Relaxed point defects in MgY4Si2Ga (I4/mcm)

Each is one defect in a periodic cell, named by the atoms that it adds and removes. Nearby atoms may have rearranged, and its site needn't be the most stable one. Unless it was free, the lattice is the bulk crystal's, which may come from another functional.

One Y vacancy (Ga8Mg8Si16Y31, net moment 2.3 μB), relaxed in r2SCAN:
63
Lattice="-7.2281 -7.2281 0 7.2281 -7.2281 0 0 0 14.5404" pbc="T T T"
Mg 0.001 -14.437 0.005
Mg -3.595 -10.841 0.005
Si -4.455 -8.069 0.008
Si 2.791 -8.051 0.03
Si -2.751 -6.365 0.023
Si 0.863 -4.461 0.017
Si -0.847 -2.751 0.017
Mg 3.534 -10.789 0.115
Mg 0.053 -7.308 0.115
Y -1.223 -12.065 2.047
Y 1.291 -2.323 2.048
Y -2.316 -8.492 2.052
Y 4.883 -8.503 2.06
Y 2.339 -5.96 2.06
Y -4.878 -5.93 2.052
Y -1.266 -4.88 2.063
Ga 0.016 -14.422 3.605
Ga -3.58 -10.826 3.605
Ga -0.031 -7.18 3.658
Ga -3.566 -3.645 3.658
Y 2.313 -8.529 5.113
Y -4.894 -8.508 5.226
Y -2.355 -5.969 5.232
Y 4.88 -5.962 5.201
Y 1.286 -4.881 5.207
Y -1.267 -2.328 5.207
Y 1.274 -12.156 5.251
Y -1.314 -9.568 5.251
Si 0.846 -9.996 7.244
Si 4.45 -8.099 7.242
Si 2.743 -6.392 7.242
Si -0.866 -11.709 7.271
Mg 3.609 -10.84 7.259
Si -2.77 -8.095 7.287
Mg 0.002 -7.234 7.259
Si -4.48 -6.384 7.287
Si -0.855 -4.469 7.262
Mg 3.603 -3.621 7.28
Si 0.855 -2.759 7.269
Mg -0.007 -0.011 7.28
Y 1.267 -12.115 9.316
Y -1.273 -9.575 9.316
Y -4.895 -8.509 9.334
Y 2.334 -8.508 9.296
Y 4.872 -5.97 9.31
Y -2.336 -5.95 9.315
Y 1.271 -4.893 9.314
Y -1.279 -2.343 9.314
Ga 0.001 -7.225 10.883
Ga -3.611 -3.613 10.883
Ga 3.609 -3.616 10.903
Ga -0.002 -0.005 10.903
Y -1.265 -12.107 12.463
Y 1.284 -9.558 12.491
Y -2.313 -8.49 12.499
Y 4.883 -8.512 12.509
Y 2.33 -5.959 12.509
Y -4.876 -5.927 12.499
Y -1.274 -4.888 12.515
Y 1.282 -2.332 12.502
Si 0.842 -11.702 14.522
Si -0.86 -10 14.522
Si 4.485 -6.357 14.539

One Mg vacancy (Ga8Mg7Si16Y32, net moment 5.5 μB), relaxed in r2SCAN:
63
Lattice="-7.2281 -7.2281 0 7.2281 -7.2281 0 0 0 14.5404" pbc="T T T"
Si 0.87 -11.65 0
Si -0.848 -9.985 0
Si -4.421 -8.098 0
Si 2.757 -8.076 0
Mg 0 -7.228 0
Si -2.757 -6.38 0
Si 4.421 -6.358 0
Si 0.848 -4.471 0
Mg -3.614 -3.614 0
Mg 3.614 -3.614 0
Si -0.87 -2.807 0
Y -1.253 -12.153 2.004
Y 4.925 -8.481 2.004
Y -4.925 -5.975 2.004
Y 1.253 -2.304 2.004
Y 1.284 -9.558 2.053
Y -2.33 -8.512 2.053
Y 2.33 -5.944 2.053
Y -1.284 -4.898 2.053
Ga -3.614 -3.614 3.603
Ga 3.614 -3.614 3.603
Ga 0 -7.228 3.652
Ga 0 0 3.742
Y 1.288 -12.11 5.221
Y -1.275 -9.569 5.222
Y -4.882 -8.516 5.221
Y 2.341 -8.503 5.222
Y -2.341 -5.954 5.222
Y 4.882 -5.94 5.221
Y 1.275 -4.887 5.222
Y -1.288 -2.346 5.221
Si -0.855 -11.69 7.27
Si 0.858 -9.982 7.27
Si -2.754 -8.086 7.27
Si 4.462 -8.083 7.27
Mg 0 -7.228 7.27
Si -4.462 -6.373 7.27
Si 2.754 -6.37 7.27
Si -0.858 -4.474 7.27
Mg -3.614 -3.614 7.27
Mg 3.614 -3.614 7.27
Si 0.855 -2.766 7.27
Mg 0 0 7.27
Y 1.288 -12.11 9.319
Y -1.275 -9.569 9.319
Y -4.882 -8.516 9.319
Y 2.341 -8.503 9.319
Y -2.341 -5.954 9.319
Y 4.882 -5.94 9.319
Y 1.275 -4.887 9.319
Y -1.288 -2.346 9.319
Ga 0 0 10.798
Ga 0 -7.228 10.889
Ga -3.614 -3.614 10.938
Ga 3.614 -3.614 10.938
Y -1.253 -12.153 12.536
Y 1.284 -9.558 12.487
Y -2.33 -8.512 12.487
Y 4.925 -8.481 12.536
Y -4.925 -5.975 12.536
Y 2.33 -5.944 12.487
Y -1.284 -4.898 12.487
Y 1.253 -2.304 12.536

One Ga vacancy (Ga7Mg8Si16Y32, net moment 5.8 μB), relaxed in r2SCAN:
63
Lattice="-7.2281 -7.2281 0 7.2281 -7.2281 0 0 0 14.5404" pbc="T T T"
Si -0.865 -9.989 0.01
Si 2.761 -8.093 0.01
Mg 0 -7.228 0.023
Si -2.761 -6.363 0.01
Si 0.865 -4.467 0.01
Y -1.287 -12.11 2.038
Y 4.881 -8.515 2.038
Y -4.881 -5.941 2.038
Y 1.287 -2.347 2.038
Y 1.255 -9.596 2.063
Y -2.368 -8.483 2.063
Y 2.368 -5.973 2.063
Y -1.255 -4.861 2.063
Ga 0 -7.228 3.635
Ga -3.614 -3.614 3.635
Ga 3.614 -3.614 3.635
Y 1.287 -12.11 5.232
Y -1.255 -9.596 5.208
Y -4.881 -8.515 5.232
Y 2.368 -8.483 5.208
Y -2.368 -5.973 5.208
Y 4.881 -5.941 5.232
Y 1.255 -4.861 5.208
Y -1.287 -2.347 5.232
Mg 0 -7.228 7.247
Si -0.846 -11.708 7.275
Si 0.865 -9.989 7.261
Si -2.761 -8.093 7.261
Si 4.48 -8.075 7.275
Si -4.48 -6.382 7.275
Si 2.761 -6.363 7.261
Si -0.865 -4.467 7.261
Mg -3.614 -3.614 7.274
Mg 3.614 -3.614 7.274
Si 0.846 -2.748 7.275
Mg 0 0 7.331
Y 1.284 -12.114 9.32
Y -1.271 -9.564 9.31
Y -4.886 -8.512 9.32
Y 2.336 -8.499 9.31
Y -2.336 -5.957 9.31
Y 4.886 -5.944 9.32
Y 1.271 -4.892 9.31
Y -1.284 -2.342 9.32
Ga 0 -7.228 10.905
Ga -3.614 -3.614 10.905
Ga 3.614 -3.614 10.905
Ga 0 0 10.905
Y -1.284 -12.114 12.491
Y 1.271 -9.564 12.5
Y -2.336 -8.499 12.5
Y 4.886 -8.512 12.491
Y 2.336 -5.957 12.5
Y -4.886 -5.944 12.491
Y -1.271 -4.892 12.5
Y 1.284 -2.342 12.491
Si 0.846 -11.708 14.536
Si -4.48 -8.075 14.536
Si 4.48 -6.382 14.536
Mg -3.614 -3.614 14.537
Mg 3.614 -3.614 14.537
Si -0.846 -2.748 14.536
Mg 0 0 14.48

One Si vacancy (Ga8Mg8Si15Y32, net moment 4 μB), relaxed in r2SCAN:
63
Lattice="-7.2281 -7.2281 0 7.2281 -7.2281 0 0 0 14.5404" pbc="T T T"
Mg -0.013 -14.442 0
Si 0.877 -11.675 0
Mg -3.6 -10.855 0
Si -0.833 -9.965 0
Si -4.473 -8.087 0
Mg -0.055 -7.211 0
Si -2.754 -6.369 0
Si 4.486 -6.356 0
Si 0.863 -4.472 0
Mg -3.597 -3.669 0
Si -0.858 -2.751 0
Y -1.263 -12.105 2.045
Y 4.87 -8.484 2.017
Y 2.358 -5.972 2.017
Y 1.269 -2.345 2.045
Y 1.27 -9.572 2.056
Y -2.347 -8.506 2.055
Y -4.891 -5.961 2.055
Y -1.267 -4.881 2.059
Ga -0.005 -7.233 3.632
Ga 7.218 -7.233 3.622
Ga -3.619 -3.619 3.632
Ga 3.609 -3.624 3.622
Y 1.281 -12.113 5.217
Y -1.271 -9.562 5.217
Y -4.894 -8.508 5.216
Y 2.352 -8.49 5.2
Y -2.345 -5.959 5.22
Y 4.894 -5.948 5.223
Y 1.272 -4.894 5.211
Y -1.28 -2.342 5.211
Si -0.851 -11.693 7.27
Mg 3.615 -10.839 7.27
Si 0.863 -9.979 7.27
Si -2.764 -8.09 7.27
Si 4.475 -8.081 7.27
Mg 0.003 -7.227 7.27
Si -4.476 -6.379 7.27
Si 2.761 -6.367 7.27
Si -0.86 -4.474 7.27
Mg 3.613 -3.614 7.27
Si 0.851 -2.763 7.27
Mg 0 -0.001 7.27
Y 1.281 -12.113 9.323
Y -1.271 -9.562 9.323
Y -4.894 -8.508 9.324
Y 2.352 -8.49 9.34
Y -2.345 -5.959 9.32
Y 4.894 -5.948 9.318
Y 1.272 -4.894 9.329
Y -1.28 -2.342 9.329
Ga -0.005 -7.233 10.908
Ga 7.218 -7.233 10.918
Ga -3.619 -3.619 10.908
Ga 3.609 -3.624 10.918
Y -1.263 -12.105 12.496
Y 1.27 -9.572 12.484
Y -2.347 -8.506 12.485
Y 4.87 -8.484 12.524
Y -4.891 -5.961 12.485
Y 2.358 -5.972 12.524
Y -1.267 -4.881 12.481
Y 1.269 -2.345 12.495
